Relaxed structures: amorphous Si69Zr16Al15 oxide

A learned potential made each cell by melting and quenching, and DFT then relaxed it at 0 K.

A cell of the glass, with its volume free (Al6O67Si24Zr5), relaxed in r2SCAN+rVV10:
102
Lattice="11.3444 0 0 0 11.3444 0 0 0 11.3444" pbc="T T T"
O 6.408 1.24 0.323
O 3.069 6.965 0.305
O 6.708 9.876 0.31
Al 0.634 1.046 0.376
O 0.427 9.08 0.444
O 0.473 5.991 0.483
Si 8.807 4.507 0.642
O 3.55 1.758 0.733
Al 4.842 0.644 0.837
O 3.078 4.336 1.223
O 10.119 3.802 1.305
O 1.15 2.518 1.544
Si 2.817 2.836 1.681
O 7.813 5.213 1.717
Zr 2.032 5.947 1.715
O 0.574 0.024 1.826
Si 0.794 9.801 1.875
O 8.225 11.024 1.964
O 2.409 9.446 2.108
O 4.725 10.809 2.233
Si 11.328 3.499 2.341
O 7.457 7.844 2.36
Zr 6.583 9.539 2.356
Si 7.253 6.262 2.773
O 0.835 4.726 2.869
O 5.633 6.146 2.921
O 11.2 9.053 2.922
O 3.398 2.538 3.148
Si 3.619 9.83 3.074
O 3.011 6.744 3.343
O 4.795 8.611 3.304
Si 8.329 0.154 3.518
O 10.684 2.587 3.484
Si 4.51 6.953 3.779
O 7.848 1.619 4.038
O 7.019 10.627 4.107
O 8.002 6.028 4.163
O 9.708 11.24 4.249
Al 10.574 9.657 4.412
O 3.132 10.305 4.518
Si 3.655 2.863 4.707
O 4.32 4.322 4.914
O 9.329 8.635 5.046
Zr 9.68 2.289 5.105
O 4.854 1.836 5.172
O 4.857 6.731 5.364
O 0.564 9.986 5.4
O 2.306 2.723 5.496
Zr 6.44 0.879 5.572
O 9.148 4.119 5.622
Si 8.15 5.367 5.632
Si 2.068 10.193 5.82
Si 5.088 5.227 6.011
O 6.665 4.867 6.074
O 11.037 1.618 6.233
Si 8.747 8.154 6.437
Al 1.388 1.704 6.51
O 8.667 6.55 6.609
O 2.488 8.835 6.645
O 2.22 0.193 6.67
O 7.27 8.772 6.713
O 7.961 1.622 6.778
O 5.75 10.878 6.781
O 4.533 4.931 7.501
Si 6.098 9.485 7.514
O 4.865 8.474 7.612
O 9.632 8.752 7.657
O 1.31 2.686 8.02
Si 3.296 8.611 8.001
O 9.512 0.026 8.077
Si 8.75 1.456 8.203
O 9.724 2.646 8.554
Si 10.024 9.969 8.573
O 3.131 9.937 8.911
O 2.974 7.365 8.982
Al 11.238 3.229 9.063
Si 4.618 4.437 9.058
O 0.219 9.788 9.084
O 6.465 9.912 9.074
O 3.259 1.231 9.197
Si 2.293 2.512 9.336
O 5.731 3.318 9.358
O 11.298 4.878 9.436
O 7.76 1.232 9.515
O 3.162 3.835 9.483
O 10.848 7.444 9.914
Si 3.007 11.145 9.92
O 4.824 5.744 9.982
O 9.48 9.736 10.22
O 0.97 2.369 10.338
Si 3.894 7.025 10.312
Al 6.781 2.496 10.433
Si 11.064 8.929 10.408
Si 5.649 9.655 10.441
Si 10.868 5.944 10.547
O 4.975 8.242 10.534
O 4.482 10.851 10.783
O 1.775 11.269 10.883
O 9.323 5.672 11.001
Zr 8.47 0.11 11.239
O 7.994 3.38 11.22
O 10.17 0.888 11.342

A cell of the glass, with its volume free (Al4O66Si24Zr6), relaxed in r2SCAN+rVV10:
100
Lattice="11.1711 0 0 0 11.1711 0 0 0 11.1711" pbc="T T T"
O 3.922 8.226 0.522
O 7.498 0.598 0.559
Si 3.794 1.12 0.671
O 2.463 2.037 0.747
O 3.357 10.728 0.705
O 8.542 9.12 0.933
Si 0.702 6.651 0.959
O 9.206 2.284 1.051
Si 8.76 7.446 1.093
O 10.367 7.305 1.173
O 0.535 5.112 1.413
Zr 10.942 3.345 1.661
Al 7.527 10.4 1.724
O 4.786 1.264 1.923
O 6.636 4.044 2.107
O 1.68 7.289 2.139
O 6.107 9.566 2.148
O 7.877 6.664 2.157
Zr 4.474 8.527 2.395
Zr 7.679 2.502 2.484
Al 6.472 5.737 2.665
O 5.068 6.724 2.695
O 0.585 1.943 2.797
O 8.359 0.273 2.955
O 9.286 3.872 2.957
Si 4.448 0.859 3.48
O 4.069 10.425 3.608
Si 1.591 7.553 3.746
O 3.128 1.715 3.79
O 5.957 1.332 3.945
Si 1.618 2.242 3.999
O 1.727 3.859 3.993
O 0.148 8.212 4.018
O 2.889 8.518 4.017
O 8.827 9.192 3.994
Si 8.882 10.78 4.366
O 6.594 5.371 4.463
O 9.281 6.596 4.551
O 7.834 2.72 4.667
Zr 8.771 4.71 4.705
O 1.786 6.294 4.748
Si 9.842 8.095 4.672
O 10.354 11.169 4.843
O 3.949 4.701 5.123
Si 2.321 4.821 5.147
Si 3.248 9.949 5.092
O 1.695 10.417 5.181
Si 6.924 1.515 5.265
O 1.021 1.719 5.416
O 7.81 0.172 5.474
Si 5.328 5.472 5.53
Si 0.525 0.202 5.746
O 4.109 0.192 5.685
O 10.277 4.324 5.833
O 4.901 6.969 5.904
O 9.911 8.554 6.207
O 3.639 9.077 6.423
O 5.954 1.867 6.482
O 1.67 4.292 6.551
O 5.957 4.809 6.836
Si 4.876 0.726 6.992
Si 0.131 4.433 7.103
Si 4.354 7.829 7.177
O 0.233 11.122 7.313
O 5.837 10.854 7.716
O 0.108 5.88 7.796
O 7.919 3.642 7.897
Zr 10.323 7.614 7.852
O 3.796 1.393 7.968
O 5.691 8.294 7.985
O 10.63 3.342 8.146
O 0.998 8.484 8.094
Si 6.429 4.262 8.249
O 8.584 6.7 8.23
O 3.379 7.102 8.237
Si 6.019 9.66 8.783
O 5.274 3.345 8.854
Si 9.199 3.425 8.922
Zr 0.561 10.308 9.08
Si 4.051 2.39 9.213
Al 2.047 7.614 9.235
O 6.652 5.389 9.399
O 7.463 9.695 9.43
O 10.166 8.93 9.463
O 2.621 3.084 9.557
Si 8.148 5.982 9.585
O 8.749 2.071 9.672
O 1.405 0.751 9.863
O 9.145 4.713 9.935
O 2.312 9.298 9.926
O 4.895 9.912 9.912
Al 8.865 9.608 10.372
O 4.569 1.532 10.494
Si 1.6 2.209 10.51
O 1.269 6.878 10.64
O 9.801 11.118 10.643
O 8.243 7.051 10.778
Si 3.642 9.536 10.818
O 0.217 2.884 10.924
Si 8.854 1.212 11.021

A cell of the glass, with its volume free (Al6O65Si23Zr5), relaxed in r2SCAN+rVV10:
99
Lattice="10.6955 0 0 0 10.6955 0 0 0 10.6955" pbc="T T T"
Al 5.774 1.421 0.023
O 4.67 2.733 0.096
Zr 4.847 7.431 0.293
Si 1.421 7.541 0.303
O 2.186 3.636 0.446
Si 0.944 4.679 0.418
O 9.903 0.369 0.827
Zr 9.007 2.669 0.806
O 9.011 8.158 0.921
O 1.365 6.115 1.076
O 10.404 3.998 1.2
O 1.464 8.868 1.207
O 4.09 8.91 1.216
O 4.255 5.752 1.251
O 7.269 3.444 1.442
O 7.271 6.116 1.37
O 6.018 0.514 1.451
O 6.518 8.473 1.563
O 2.84 0.878 1.774
Si 7.859 7.563 1.841
Al 2.79 9.832 1.846
Si 7.121 4.748 2.328
Si 6.501 9.99 2.303
Si 9.447 0.243 2.403
O 3.591 3.391 2.65
O 9.118 1.794 2.663
Si 4.172 4.932 2.651
O 8.08 10.099 2.662
Si 2.672 2.094 2.781
O 1.081 2.408 3.041
O 5.738 4.792 3.144
O 10.563 10.199 3.335
O 8.355 4.955 3.39
O 8.331 7.54 3.383
O 5.618 9.776 3.635
O 0.499 4.943 3.7
O 2.504 9.713 3.655
O 3.37 5.702 3.795
O 0.765 7.71 3.958
Si 0.958 9.288 4.075
Si 0.441 3.395 4.174
O 3.165 1.534 4.379
Si 8.507 6.257 4.357
Si 0.667 6.241 4.697
O 9.795 2.946 5.02
O 4.893 7.537 5.037
Si 5.427 9.015 5.046
O 7.95 0.966 5.291
O 9.825 6.303 5.282
Al 2.892 10.627 5.28
O 1.526 3.293 5.351
O 7.308 6.258 5.419
O 7.317 3.625 5.599
O 1.212 9.918 5.63
Si 8.427 2.461 5.705
Si 2.929 2.644 5.657
Zr 3.787 5.933 5.768
O 1.751 6.066 5.833
O 6.822 9.21 5.913
O 4.395 9.982 5.913
O 3.982 3.75 5.953
Si 7.898 10.364 6.303
Si 7.059 5.022 6.401
O 9.346 9.77 6.544
O 2.696 1.302 6.712
O 5.59 5.283 6.982
Al 0.251 9.561 7.172
O 8.588 2.314 7.407
O 3.547 7.064 7.466
O 7.103 0.284 7.648
O 0.837 2.751 7.663
O 8.145 5.076 7.666
O 1.039 8.14 7.714
Si 1.724 1.497 8.092
O 6.092 2.854 8.079
Zr 5.11 9.725 8.181
O 0.678 0.219 8.339
Si 2.544 8 8.28
O 3.138 9.524 8.315
Si 7.239 1.798 8.35
Zr 10.059 3.766 8.471
Al 5.222 4.335 8.464
O 3.575 4.143 8.897
Si 7.741 5.512 9.276
O 5.592 8.233 9.323
O 9.345 9.548 9.316
O 5.189 0.438 9.408
O 2.582 1.73 9.41
O 8.334 7.015 9.383
O 0.553 4.865 9.536
O 6.167 5.396 9.546
O 10.027 2.105 9.69
Al 10.158 0.334 9.785
O 8.611 4.317 9.935
O 2.701 7.487 9.913
O 7.464 1.668 9.967
O 0.147 7.547 10.025
Si 9.351 8.098 10.028
Si 3.283 3.082 10.078
